Relaxed crystal structures

Na3PoF (Pm-3m), relaxed in r2SCAN+rVV10:
{"group": "Pm-3m", "cell": {"a": 4.719}, "sites": [["Na", "3c", 0, 0.5, 0.5], ["Po", "1a", 0, 0, 0], ["F", "1b", 0.5, 0.5, 0.5]]}

Li3PoF (Pm-3m), relaxed in r2SCAN+rVV10:
{"group": "Pm-3m", "cell": {"a": 4.269}, "sites": [["Li", "3c", 0, 0.5, 0.5], ["Po", "1a", 0, 0, 0], ["F", "1b", 0.5, 0.5, 0.5]]}

FrGeCl3 (Pm-3m), relaxed in r2SCAN+rVV10:
{"group": "Pm-3m", "cell": {"a": 5.263}, "sites": [["Cl", "3c", 0, 0.5, 0.5], ["Fr", "1a", 0, 0, 0], ["Ge", "1b", 0.5, 0.5, 0.5]]}
